Relaxed structures from a DFT study of these cases:
- HfCl4 adsorbed on a full inhibitor layer of butylamine (bound by BuNH2 → C4H11N*; 1.7 per nm²) on amorphous Si3N4 with 4.3 NH2 and 4.3 NH per nm²
- the reaction [C4H11N]* + HfCl4 → [C4H11N]·HfCl4* at a full inhibitor layer of butylamine (bound by BuNH2 → C4H11N*; 1.7 per nm²) on amorphous Si3N4 with 4.3 NH2 and 4.3 NH per nm²
- the reaction N-H* + HfCl4 → N-HfCl3* + HCl at a full inhibitor layer of butylamine (bound by BuNH2 → C4H11N*; 1.7 per nm²) on amorphous Si3N4 with 4.3 NH2 and 4.3 NH per nm²
- HfCl4 adsorbed on a full inhibitor layer of butylamine (bound by BuNH2 → C4H11N*; 1.7 per nm²), less one molecule per cell, on amorphous Si3N4 with 4.3 NH2 and 4.3 NH per nm²
- the reaction N-H* + HfCl4 → N-HfCl3* + HCl at a full inhibitor layer of butylamine (bound by BuNH2 → C4H11N*; 1.7 per nm²), less one molecule per cell, on amorphous Si3N4 with 4.3 NH2 and 4.3 NH per nm²
- the reaction [C4H11N]* + HfCl4 → [C4H11N]·HfCl4 at a full inhibitor layer of butylamine (bound by BuNH2 → C4H11N*; 1.7 per nm²), less one molecule per cell, on amorphous Si3N4 with 4.3 NH2 and 4.3 NH per nm²

They can include metastable forms and reference structures, such as a clean host or a free molecule. Learned potentials proposed many of the starting structures, and made any amorphous part.

A slab (C8Cl4H50HfN48Si31), relaxed in r2SCAN+rVV10 with the first 39 atoms held:
142
Lattice="10.7284 0 0 0.5929 10.8538 0 0 0 27.5" pbc="T T F"
H 2.188 4.547 6
H 5.754 2.33 6.18
H 10.494 4.261 6.169
H 3.997 7.335 6.398
H 6.981 8.052 6.417
H 3.483 2.948 6.589
H 6.258 10.457 6.727
H 5.228 4.859 6.786
Si 1.007 4.577 6.898
H 1.956 8.568 7.009
H 10.335 1.802 7.178
N 3.734 6.919 7.282
Si 5.192 1.868 7.478
N 3.711 2.662 7.536
N 8.811 6.255 7.483
H 2.967 10.382 7.474
N 5.474 0.144 7.553
H 8.732 0.884 7.605
H 11.187 8.916 7.608
N 0.959 6.191 7.706
Si 7.428 7.49 7.714
N 8.138 0.096 7.828
Si 4.791 5.75 7.882
Si 2.231 7.385 7.867
N 10.335 8.554 8.019
N 1.193 3.546 8.275
Si 10.277 6.88 8.401
N 3.258 10.443 8.433
Si 10.619 2.415 8.501
N 6.178 6.616 8.522
Si 6.697 0.455 8.707
N 6.376 2.136 8.839
Si 2.889 3.427 8.774
Si 9.291 9.658 8.783
Si 8.696 4.95 8.914
N 7.897 8.588 8.904
N 9.094 3.269 8.985
N 3.942 4.813 9.137
N 2.371 7.853 9.543
Si 2.19 0.782 9.602
N 0.48 1.079 9.581
Si 3.488 9.254 9.634
Si 7.535 2.995 9.775
N 9.821 5.947 9.782
N 7.282 4.71 9.917
N 3.054 2.231 9.998
N 5.016 8.684 10.047
Si 6.708 8.971 10.099
Si 6.465 6.215 10.231
N 7.04 10.662 10.289
N 9.621 10.389 10.416
Si 3.955 5.053 10.838
N 3.255 10.529 10.821
Si 10.565 0.042 10.996
Si 1.937 7.085 11.146
N 8.098 2.123 11.165
N 5.05 6.246 11.247
N 7.039 7.646 11.171
Si 7.756 0.386 11.255
N 2.33 5.322 11.318
Si 10.014 5.703 11.448
Si 3.644 2.378 11.627
N 4.631 3.711 11.607
Si 4.741 7.908 11.633
N 10.546 4.062 11.83
N 11.092 6.968 11.858
N 0.925 9.527 11.903
Si 9.511 2.653 12.147
N 3.065 7.939 12.174
N 10.525 1.253 12.271
Si 1.462 4.188 12.331
Si 4.128 10.594 12.283
N 4.524 1.117 12.386
H 5.289 3.845 12.363
N 8.595 5.835 12.372
N 2.201 2.64 12.572
Si 7.898 7.378 12.67
Si 10.541 8.443 12.702
N 5.163 9.255 12.698
H 6.143 9.521 12.662
N 7.255 0.274 12.916
N 8.931 8.62 13
H 8.492 5.154 13.11
Si 1.254 1.335 13.218
Si 2.152 9.113 13.227
H 8.164 10.195 13.295
Si 5.896 1.17 13.415
N 2.83 10.762 13.437
N 8.876 2.976 13.714
H 6.167 6.357 13.894
N 6.107 2.718 14.043
H 6.992 3.213 13.984
N 1.572 4.829 14.044
N 6.777 7.161 13.987
H 1.155 5.765 14.051
N 0.817 8.554 14.121
H 8.525 2.176 14.224
H 2.576 4.984 14.164
H 9.307 3.649 14.333
H 4.314 8.926 14.399
H 4.011 6.67 14.514
H 5.376 3.168 14.575
H 5.815 10.08 14.671
N 3.424 8.628 14.81
N 5.306 0.213 14.938
N 0.707 1.816 14.86
H 7.261 7.078 14.874
H 0.785 7.981 14.949
H 10.453 1.571 14.957
H 4.351 0.546 15.113
H 8.079 0.082 15.388
C 3.656 7.278 15.352
H 1.195 1.212 15.52
H 3.175 9.267 15.561
H 2.71 6.865 15.701
H 7.857 9.425 15.687
Cl 9.816 5.253 15.758
H 5.68 5.486 15.869
Cl 3.309 2.861 15.98
Hf 1.029 3.829 16.09
C 8.017 10.428 16.103
C 6.101 0.305 16.211
H 5.491 7.98 16.186
H 6.234 1.365 16.43
C 4.685 7.294 16.478
H 10.7 10.052 16.607
C 5.304 5.938 16.796
H 9.881 8.544 16.997
H 6.079 10.722 17.002
H 4.538 5.26 17.176
C 10.042 9.571 17.336
H 7.237 6.71 17.425
H 4.223 7.706 17.384
C 8.722 10.322 17.45
Cl 10.648 2.44 17.677
Cl 1.869 5.375 17.671
H 8.309 0.473 17.847
C 6.444 6.055 17.799
H 6.897 5.085 18.009
H 8.067 9.814 18.167
H 10.561 9.536 18.294
H 6.089 6.47 18.745

A slab (C8H50N48Si31), relaxed in r2SCAN+rVV10 with the first 39 atoms held:
137
Lattice="10.7284 0 0 0.5929 10.8538 0 0 0 27.5" pbc="T T F"
H 2.188 4.547 6
H 5.754 2.33 6.18
H 10.494 4.261 6.169
H 3.997 7.335 6.398
H 6.981 8.052 6.417
H 3.483 2.948 6.589
H 6.258 10.457 6.727
H 5.228 4.859 6.786
Si 1.007 4.577 6.898
H 1.956 8.568 7.009
H 10.335 1.802 7.178
N 3.734 6.919 7.282
Si 5.192 1.868 7.478
N 3.711 2.662 7.536
N 8.811 6.255 7.483
H 2.967 10.382 7.474
N 5.474 0.144 7.553
H 8.732 0.884 7.605
H 11.187 8.916 7.608
N 0.959 6.191 7.706
Si 7.428 7.49 7.714
N 8.138 0.096 7.828
Si 4.791 5.75 7.882
Si 2.231 7.385 7.867
N 10.335 8.554 8.019
N 1.193 3.546 8.275
Si 10.277 6.88 8.401
N 3.258 10.443 8.433
Si 10.619 2.415 8.501
N 6.178 6.616 8.522
Si 6.697 0.455 8.707
N 6.376 2.136 8.839
Si 2.889 3.427 8.774
Si 9.291 9.658 8.783
Si 8.696 4.95 8.914
N 7.897 8.588 8.904
N 9.094 3.269 8.985
N 3.942 4.813 9.137
N 2.371 7.853 9.543
Si 2.185 0.783 9.603
N 0.474 1.082 9.585
Si 3.485 9.252 9.629
Si 7.55 2.989 9.764
N 9.807 5.955 9.78
N 7.278 4.703 9.93
N 3.046 2.232 10.007
N 5.017 8.687 10.036
Si 6.71 8.968 10.099
Si 6.465 6.219 10.223
N 7.042 10.661 10.29
N 9.622 10.393 10.418
Si 3.926 5.065 10.849
N 3.244 10.524 10.815
Si 10.562 0.057 11.007
Si 1.925 7.074 11.14
N 8.085 2.131 11.176
N 5.044 6.253 11.22
N 7.056 7.637 11.166
Si 7.761 0.389 11.253
N 2.307 5.322 11.305
Si 10.016 5.685 11.443
Si 4.718 7.904 11.612
Si 3.603 2.39 11.655
H 5.559 3.674 11.729
N 4.553 3.762 11.743
N 10.55 4.038 11.74
N 11.075 6.979 11.839
N 0.913 9.536 11.907
Si 9.527 2.669 12.134
N 3.053 7.942 12.161
N 10.516 1.25 12.296
Si 4.124 10.586 12.268
N 4.522 1.115 12.364
Si 1.444 4.222 12.388
N 8.624 5.83 12.414
N 2.187 2.647 12.613
H 6.142 9.507 12.59
Si 7.89 7.357 12.676
Si 10.533 8.44 12.696
N 5.165 9.242 12.674
N 7.268 0.244 12.913
H 8.415 5.056 13.032
N 8.923 8.596 13.039
Si 2.144 9.122 13.203
Si 1.242 1.336 13.272
H 8.181 10.146 13.261
Si 5.892 1.117 13.393
N 2.85 10.744 13.437
N 8.891 3.059 13.72
H 6.064 6.407 13.848
H 5.317 3.287 13.897
N 1.452 4.901 13.976
N 6.74 7.153 13.992
N 6.063 2.637 14.12
H 6.969 3.104 14.059
H 1.003 5.804 14.058
N 0.811 8.573 14.123
H 8.63 2.189 14.175
H 9.632 3.456 14.291
H 4.34 8.705 14.392
H 3.573 6.49 14.496
H 5.993 9.904 14.555
H 1.132 4.271 14.701
N 3.419 8.533 14.811
N 5.313 0.03 14.854
H 4.301 0.184 14.929
N 0.729 1.827 14.863
H 7.238 6.948 14.852
H 0.838 7.909 14.879
H 10.747 1.211 15.242
C 3.395 7.162 15.339
H 1.489 1.865 15.533
H 3.254 9.213 15.548
H 7.99 0.62 15.588
H 8.188 9.773 15.562
H 2.387 6.932 15.692
H 4.771 4.876 15.921
H 5.377 7.289 16.139
C 8.037 10.698 16.134
C 5.97 0.202 16.184
H 5.827 1.242 16.482
C 4.396 6.92 16.458
C 4.502 5.442 16.82
H 10.417 9.569 16.797
H 6.04 10.407 16.894
H 3.517 5.071 17.125
H 10.033 0.422 17.178
H 4.109 7.5 17.346
C 10.134 10.355 17.501
C 8.621 10.538 17.533
H 6.52 5.506 17.608
C 5.524 5.176 17.916
H 8.151 9.675 18.018
H 7.774 0.558 18.145
H 5.59 4.113 18.156
H 10.527 10.101 18.487
H 5.268 5.711 18.834

A slab (C8H50N48Si31), relaxed in r2SCAN+rVV10 with the first 39 atoms held:
137
Lattice="10.7284 0 0 0.5929 10.8538 0 0 0 27.5" pbc="T T F"
H 2.188 4.547 6
H 5.754 2.33 6.18
H 10.494 4.261 6.169
H 3.997 7.335 6.398
H 6.981 8.052 6.417
H 3.483 2.948 6.589
H 6.258 10.457 6.727
H 5.228 4.859 6.786
Si 1.007 4.577 6.898
H 1.956 8.568 7.009
H 10.335 1.802 7.178
N 3.734 6.919 7.282
Si 5.192 1.868 7.478
N 3.711 2.662 7.536
N 8.811 6.255 7.483
H 2.967 10.382 7.474
N 5.474 0.144 7.553
H 8.732 0.884 7.605
H 11.187 8.916 7.608
N 0.959 6.191 7.706
Si 7.428 7.49 7.714
N 8.138 0.096 7.828
Si 4.791 5.75 7.882
Si 2.231 7.385 7.867
N 10.335 8.554 8.019
N 1.193 3.546 8.275
Si 10.277 6.88 8.401
N 3.258 10.443 8.433
Si 10.619 2.415 8.501
N 6.178 6.616 8.522
Si 6.697 0.455 8.707
N 6.376 2.136 8.839
Si 2.889 3.427 8.774
Si 9.291 9.658 8.783
Si 8.696 4.95 8.914
N 7.897 8.588 8.904
N 9.094 3.269 8.985
N 3.942 4.813 9.137
N 2.371 7.853 9.543
Si 2.186 0.783 9.605
N 0.476 1.085 9.585
Si 3.484 9.254 9.63
Si 7.554 2.985 9.768
N 9.803 5.96 9.777
N 7.279 4.702 9.935
N 3.047 2.233 10.007
N 5.016 8.689 10.04
Si 6.709 8.969 10.1
Si 6.46 6.219 10.221
N 7.044 10.662 10.286
N 9.627 10.395 10.415
Si 3.924 5.065 10.848
N 3.243 10.522 10.817
Si 10.57 0.059 11.01
Si 1.922 7.074 11.14
Si 7.765 0.384 11.249
N 8.097 2.127 11.182
N 5.04 6.253 11.219
N 7.047 7.636 11.169
N 2.307 5.319 11.311
Si 10.007 5.686 11.435
Si 4.72 7.906 11.617
Si 3.598 2.392 11.657
H 5.555 3.66 11.689
N 4.551 3.765 11.749
N 10.539 4.038 11.711
N 11.07 6.97 11.842
N 0.909 9.521 11.891
Si 9.542 2.653 12.143
N 3.051 7.932 12.165
N 10.539 1.246 12.307
Si 4.119 10.586 12.278
N 4.515 1.118 12.369
Si 1.414 4.207 12.364
N 8.629 5.83 12.421
N 2.184 2.661 12.612
H 6.137 9.508 12.618
Si 7.878 7.349 12.68
Si 10.523 8.436 12.689
N 5.159 9.242 12.688
N 7.265 0.217 12.899
H 8.351 5.03 12.972
N 8.914 8.583 13.038
Si 2.133 9.12 13.191
H 8.168 10.105 13.232
Si 1.267 1.338 13.317
Si 5.909 1.125 13.369
N 2.837 10.729 13.432
N 8.972 3.088 13.743
H 5.441 3.339 13.823
H 6.053 6.363 13.808
N 6.158 2.655 14.027
H 7.093 3.067 13.963
N 1.226 4.798 13.998
H 0.945 5.772 14.044
N 6.713 7.117 13.981
N 0.801 8.578 14.112
H 9.638 3.709 14.195
H 8.866 2.268 14.331
H 4.334 8.672 14.401
H 2.052 4.672 14.569
H 3.589 6.495 14.567
H 5.871 9.995 14.616
H 7.197 6.898 14.845
N 3.409 8.53 14.821
N 5.315 0.133 14.884
H 0.796 7.953 14.899
H 4.336 0.407 15.021
N 0.968 1.774 14.958
H 0.694 2.736 15.116
H 4.072 4.438 15.339
H 8.616 10.812 15.26
C 3.331 7.178 15.38
H 0.4 1.143 15.507
H 3.257 9.235 15.538
H 2.293 6.967 15.65
H 7.841 9.36 15.827
H 5.63 4.557 16.145
C 8.013 10.413 16.08
C 6.092 0.289 16.154
H 6.228 1.361 16.306
C 4.557 4.45 16.319
H 5.255 7.126 16.336
H 10.677 9.966 16.431
C 4.206 6.96 16.606
H 4.389 3.467 16.764
H 6.074 10.745 16.97
C 4.027 5.567 17.209
H 9.863 8.636 17.226
C 10.089 9.702 17.313
H 2.962 5.404 17.415
H 3.945 7.716 17.358
C 8.802 10.517 17.379
H 8.443 0.716 17.575
H 4.535 5.527 18.178
H 10.703 9.847 18.204
H 8.188 10.177 18.221

A slab (C8H50N48Si31), relaxed in r2SCAN+rVV10 with the first 39 atoms held:
137
Lattice="10.7284 0 0 0.5929 10.8538 0 0 0 27.5" pbc="T T F"
H 2.188 4.547 6
H 5.754 2.33 6.18
H 10.494 4.261 6.169
H 3.997 7.335 6.398
H 6.981 8.052 6.417
H 3.483 2.948 6.589
H 6.258 10.457 6.727
H 5.228 4.859 6.786
Si 1.007 4.577 6.898
H 1.956 8.568 7.009
H 10.335 1.802 7.178
N 3.734 6.919 7.282
Si 5.192 1.868 7.478
N 3.711 2.662 7.536
N 8.811 6.255 7.483
H 2.967 10.382 7.474
N 5.474 0.144 7.553
H 8.732 0.884 7.605
H 11.187 8.916 7.608
N 0.959 6.191 7.706
Si 7.428 7.49 7.714
N 8.138 0.096 7.828
Si 4.791 5.75 7.882
Si 2.231 7.385 7.867
N 10.335 8.554 8.019
N 1.193 3.546 8.275
Si 10.277 6.88 8.401
N 3.258 10.443 8.433
Si 10.619 2.415 8.501
N 6.178 6.616 8.522
Si 6.697 0.455 8.707
N 6.376 2.136 8.839
Si 2.889 3.427 8.774
Si 9.291 9.658 8.783
Si 8.696 4.95 8.914
N 7.897 8.588 8.904
N 9.094 3.269 8.985
N 3.942 4.813 9.137
N 2.371 7.853 9.543
Si 2.186 0.782 9.604
N 0.475 1.084 9.586
Si 3.484 9.254 9.631
Si 7.554 2.985 9.768
N 9.804 5.959 9.776
N 7.279 4.702 9.935
N 3.05 2.231 10.005
N 5.016 8.69 10.041
Si 6.709 8.969 10.1
Si 6.46 6.219 10.221
N 7.043 10.662 10.287
N 9.624 10.397 10.417
Si 3.924 5.064 10.848
N 3.246 10.524 10.818
Si 10.567 0.061 11.012
Si 1.924 7.074 11.14
N 8.093 2.129 11.183
N 5.04 6.253 11.22
N 7.046 7.636 11.168
Si 7.762 0.386 11.253
N 2.308 5.318 11.315
Si 10.011 5.684 11.433
Si 4.722 7.908 11.616
Si 3.597 2.391 11.654
H 5.557 3.651 11.663
N 4.555 3.762 11.745
N 10.539 4.036 11.711
N 11.073 6.97 11.841
N 0.908 9.523 11.892
Si 9.54 2.654 12.146
N 3.052 7.939 12.16
N 10.537 1.246 12.309
Si 4.12 10.586 12.28
N 4.514 1.12 12.37
Si 1.414 4.203 12.365
N 8.633 5.83 12.416
N 2.184 2.658 12.61
H 6.139 9.509 12.621
Si 7.883 7.348 12.674
Si 10.524 8.436 12.689
N 5.161 9.242 12.691
N 7.259 0.229 12.906
H 8.356 5.033 12.972
N 8.914 8.586 13.032
Si 2.133 9.12 13.192
H 8.159 10.121 13.243
Si 1.267 1.336 13.317
Si 5.901 1.136 13.379
N 2.839 10.726 13.436
N 8.961 3.09 13.742
H 5.419 3.346 13.787
H 6.061 6.354 13.788
N 6.128 2.67 14.048
H 7.062 3.085 13.987
N 1.225 4.781 14.002
N 6.724 7.101 13.973
H 0.939 5.754 14.053
N 0.801 8.575 14.112
H 9.631 3.701 14.202
H 8.843 2.267 14.325
H 3.538 6.495 14.361
H 4.332 8.68 14.416
H 2.058 4.658 14.564
H 5.863 10.007 14.617
H 7.212 6.863 14.83
N 3.406 8.495 14.817
N 5.306 0.143 14.89
H 0.802 7.944 14.895
H 4.326 0.415 15.026
N 0.966 1.773 14.956
H 0.691 2.734 15.114
C 3.355 7.097 15.256
H 8.606 10.822 15.266
H 0.402 1.14 15.507
H 4.648 4.75 15.579
H 2.339 6.868 15.586
H 3.236 9.139 15.584
H 7.833 9.367 15.826
H 5.328 7.112 16.083
C 8.003 10.419 16.085
C 6.081 0.293 16.162
H 6.215 1.364 16.321
C 4.341 6.727 16.354
H 10.673 9.99 16.433
C 4.418 5.216 16.544
H 3.434 4.831 16.839
H 6.063 10.744 16.975
H 9.867 8.646 17.212
H 6.459 5.128 17.255
H 4.052 7.21 17.297
C 10.084 9.713 17.311
C 8.793 10.519 17.383
H 8.428 0.718 17.585
C 5.466 4.792 17.562
H 5.502 3.706 17.665
H 10.696 9.852 18.204
H 8.182 10.17 18.224
H 5.258 5.218 18.547

A slab (C8H50N48Si31), relaxed in r2SCAN+rVV10 with the first 39 atoms held:
137
Lattice="10.7284 0 0 0.5929 10.8538 0 0 0 27.5" pbc="T T F"
H 2.188 4.547 6
H 5.754 2.33 6.18
H 10.494 4.261 6.169
H 3.997 7.335 6.398
H 6.981 8.052 6.417
H 3.483 2.948 6.589
H 6.258 10.457 6.727
H 5.228 4.859 6.786
Si 1.007 4.577 6.898
H 1.956 8.568 7.009
H 10.335 1.802 7.178
N 3.734 6.919 7.282
Si 5.192 1.868 7.478
N 3.711 2.662 7.536
N 8.811 6.255 7.483
H 2.967 10.382 7.474
N 5.474 0.144 7.553
H 8.732 0.884 7.605
H 11.187 8.916 7.608
N 0.959 6.191 7.706
Si 7.428 7.49 7.714
N 8.138 0.096 7.828
Si 4.791 5.75 7.882
Si 2.231 7.385 7.867
N 10.335 8.554 8.019
N 1.193 3.546 8.275
Si 10.277 6.88 8.401
N 3.258 10.443 8.433
Si 10.619 2.415 8.501
N 6.178 6.616 8.522
Si 6.697 0.455 8.707
N 6.376 2.136 8.839
Si 2.889 3.427 8.774
Si 9.291 9.658 8.783
Si 8.696 4.95 8.914
N 7.897 8.588 8.904
N 9.094 3.269 8.985
N 3.942 4.813 9.137
N 2.371 7.853 9.543
Si 2.186 0.782 9.604
N 0.475 1.084 9.586
Si 3.484 9.254 9.631
Si 7.554 2.985 9.768
N 9.805 5.959 9.776
N 7.279 4.702 9.935
N 3.049 2.231 10.005
N 5.016 8.69 10.041
Si 6.709 8.969 10.1
Si 6.46 6.219 10.221
N 7.043 10.662 10.288
N 9.624 10.397 10.417
Si 3.924 5.065 10.848
N 3.246 10.524 10.818
Si 10.568 0.06 11.012
Si 1.924 7.074 11.14
N 8.093 2.129 11.183
N 5.04 6.253 11.22
N 7.046 7.636 11.168
Si 7.762 0.386 11.253
N 2.308 5.318 11.316
Si 10.012 5.684 11.433
Si 4.722 7.908 11.617
Si 3.597 2.391 11.654
H 5.556 3.65 11.661
N 4.554 3.762 11.745
N 10.54 4.035 11.71
N 11.073 6.97 11.841
N 0.908 9.523 11.892
Si 9.54 2.654 12.145
N 3.052 7.939 12.16
N 10.537 1.246 12.309
Si 4.12 10.586 12.28
N 4.514 1.12 12.37
Si 1.414 4.203 12.365
N 8.634 5.829 12.415
N 2.184 2.658 12.611
H 6.14 9.509 12.624
Si 7.883 7.346 12.674
Si 10.523 8.436 12.689
N 5.161 9.242 12.692
N 7.258 0.229 12.906
H 8.356 5.032 12.971
N 8.913 8.585 13.033
Si 2.133 9.12 13.192
H 8.157 10.121 13.243
Si 1.267 1.336 13.317
Si 5.902 1.138 13.377
N 2.839 10.726 13.437
N 8.963 3.09 13.742
H 5.422 3.351 13.78
H 6.061 6.346 13.78
N 6.13 2.674 14.042
H 7.065 3.086 13.982
N 1.223 4.78 14.002
N 6.721 7.095 13.97
H 0.937 5.752 14.054
N 0.801 8.576 14.112
H 9.633 3.701 14.201
H 8.846 2.267 14.326
H 3.53 6.492 14.357
H 4.332 8.675 14.416
H 2.056 4.656 14.565
H 5.853 10.016 14.623
H 7.207 6.856 14.828
N 3.406 8.492 14.817
N 5.304 0.153 14.892
H 0.802 7.945 14.896
H 4.327 0.433 15.03
N 0.967 1.771 14.957
H 0.691 2.732 15.117
C 3.35 7.093 15.254
H 8.601 10.789 15.262
H 0.404 1.137 15.507
H 4.616 4.734 15.578
H 2.333 6.867 15.584
H 3.238 9.136 15.585
H 7.806 9.354 15.844
H 5.325 7.093 16.076
C 7.995 10.406 16.088
C 6.085 0.302 16.161
H 6.237 1.373 16.308
C 4.335 6.717 16.35
H 10.66 9.95 16.427
C 4.398 5.205 16.543
H 3.413 4.832 16.848
H 6.063 10.773 16.98
H 6.445 5.096 17.235
H 9.843 8.623 17.225
H 4.053 7.204 17.293
C 10.073 9.688 17.311
C 8.792 10.51 17.381
H 8.441 0.708 17.572
C 5.45 4.774 17.554
H 5.474 3.688 17.664
H 10.691 9.829 18.2
H 8.18 10.177 18.228
H 5.258 5.209 18.538

A slab (C8Cl3H49HfN48Si31), relaxed in r2SCAN+rVV10 with the first 39 atoms held:
140
Lattice="10.7284 0 0 0.5929 10.8538 0 0 0 27.5" pbc="T T F"
H 2.188 4.547 6
H 5.754 2.33 6.18
H 10.494 4.261 6.169
H 3.997 7.335 6.398
H 6.981 8.052 6.417
H 3.483 2.948 6.589
H 6.258 10.457 6.727
H 5.228 4.859 6.786
Si 1.007 4.577 6.898
H 1.956 8.568 7.009
H 10.335 1.802 7.178
N 3.734 6.919 7.282
Si 5.192 1.868 7.478
N 3.711 2.662 7.536
N 8.811 6.255 7.483
H 2.967 10.382 7.474
N 5.474 0.144 7.553
H 8.732 0.884 7.605
H 11.187 8.916 7.608
N 0.959 6.191 7.706
Si 7.428 7.49 7.714
N 8.138 0.096 7.828
Si 4.791 5.75 7.882
Si 2.231 7.385 7.867
N 10.335 8.554 8.019
N 1.193 3.546 8.275
Si 10.277 6.88 8.401
N 3.258 10.443 8.433
Si 10.619 2.415 8.501
N 6.178 6.616 8.522
Si 6.697 0.455 8.707
N 6.376 2.136 8.839
Si 2.889 3.427 8.774
Si 9.291 9.658 8.783
Si 8.696 4.95 8.914
N 7.897 8.588 8.904
N 9.094 3.269 8.985
N 3.942 4.813 9.137
N 2.371 7.853 9.543
Si 2.2 0.788 9.609
N 0.488 1.086 9.585
Si 3.484 9.256 9.637
Si 7.538 2.993 9.778
N 9.82 5.95 9.764
N 3.075 2.233 10.005
N 7.295 4.716 9.952
N 5.014 8.676 10.027
Si 6.706 8.972 10.098
Si 6.447 6.221 10.216
N 7.045 10.664 10.295
N 9.629 10.407 10.411
Si 3.957 5.026 10.846
N 3.27 10.536 10.826
Si 10.578 0.046 11.005
Si 1.941 7.066 11.145
N 8.105 2.139 11.186
N 5.044 6.229 11.243
N 7.013 7.637 11.171
Si 7.768 0.389 11.261
N 2.343 5.303 11.343
Si 10.025 5.688 11.419
N 4.66 3.685 11.614
Si 4.734 7.898 11.608
Si 3.653 2.357 11.652
N 10.56 4.025 11.661
N 11.092 6.947 11.848
N 0.932 9.515 11.884
Si 9.576 2.645 12.092
N 3.064 7.931 12.159
N 10.542 1.246 12.29
Si 1.435 4.145 12.302
H 7.964 5.078 12.257
Si 4.12 10.576 12.306
N 4.537 1.098 12.444
H 5.297 3.866 12.377
N 8.639 5.819 12.408
N 2.211 2.618 12.582
H 6.139 9.494 12.602
Si 7.895 7.363 12.663
Si 10.549 8.431 12.677
N 5.161 9.228 12.677
N 7.296 0.237 12.926
N 8.938 8.593 12.954
Si 2.146 9.096 13.228
Si 1.247 1.317 13.326
H 8.227 10.139 13.263
Si 5.904 1.028 13.479
N 2.839 10.72 13.465
N 9.103 3.062 13.764
H 8.482 3.871 13.786
H 6.002 6.54 13.817
N 1.186 4.698 13.998
H 0.855 5.665 14.011
N 6.763 7.19 13.987
H 8.591 2.265 14.138
N 0.802 8.54 14.099
N 6.058 2.552 14.234
H 3.606 6.495 14.306
H 5.188 2.998 14.497
H 2.078 4.691 14.491
H 4.31 8.71 14.463
H 6.041 9.756 14.559
H 7.27 6.841 14.798
N 3.377 8.477 14.812
N 0.753 1.831 14.875
H 0.732 7.961 14.919
N 5.992 10.725 14.903
H 6.744 2.709 14.963
H 4.402 0.046 15.058
C 3.395 7.061 15.219
H 5.243 5.042 15.297
H 8.776 10.838 15.524
H 1.263 1.365 15.619
Hf 10.553 3.534 15.555
H 2.394 6.779 15.554
H 3.157 9.077 15.603
H 8.076 9.233 15.555
Cl 9.548 5.799 15.708
H 5.319 7.341 16.137
C 8.121 10.181 16.104
C 6.735 10.785 16.213
C 4.807 5.262 16.281
C 4.42 6.737 16.3
H 3.902 4.651 16.376
H 6.179 0.973 16.535
H 10.777 10.147 16.827
Cl 8.754 2.564 16.855
H 10.187 8.483 16.874
H 6.135 10.227 16.937
H 6.055 3.829 17.342
Cl 1.435 3.874 17.293
H 6.733 5.447 17.27
H 4.023 7.003 17.286
C 5.798 4.889 17.373
C 10.158 9.444 17.39
C 8.728 9.956 17.484
H 8.115 0.04 18.047
H 8.112 9.237 18.037
H 5.382 5.098 18.36
H 10.595 9.313 18.381
